Relaxed structures from a DFT study of a free-standing 0.42 nm diameter [100] nanowire of NiSi (Pnma); 6 atoms per repeat

They can include metastable forms, forms that only their symmetry keeps from distorting, and reference structures, such as a clean host or a free molecule. Many lattices were held, and may come from another functional.

A wire (3 Ni and 3 Si atoms), relaxed in PBEsol:
6
Lattice="5.1166 0 0 0 15 0 0 -7.5 12.9904" pbc="T F F"
Ni 0.322 3.782 5.407
Ni 2.885 3.898 5.997
Si 4.308 5.491 6.379
Si 4.323 2.458 6.841
Ni 1.428 2.343 7.061
Si 1.208 4.53 7.287

A wire (3 Ni and 3 Si atoms), relaxed in r2SCAN:
6
Lattice="5.1166 0 0 0 15 0 0 -7.5 12.9904" pbc="T F F"
Ni 0.323 3.775 5.394
Ni 2.889 3.922 6.039
Si 4.334 5.507 6.352
Si 4.332 2.453 6.826
Ni 1.423 2.329 7.074
Si 1.173 4.515 7.287
